Relaxed crystal structures

RaPt5 (P6/mmm), relaxed in r2SCAN:
{"group": "P6/mmm", "cell": {"a": 5.661, "c": 4.287}, "sites": [["Ra", "1a", 0, 0, 0], ["Pt", "2c", "1/3", "2/3", 0], ["Pt", "3g", 0.5, 0, 0.5]]}

YPt5 (P6/mmm), relaxed in r2SCAN:
{"group": "P6/mmm", "cell": {"a": 5.308, "c": 4.435}, "sites": [["Y", "1a", 0, 0, 0], ["Pt", "2c", "1/3", "2/3", 0], ["Pt", "3g", 0.5, 0, 0.5]]}
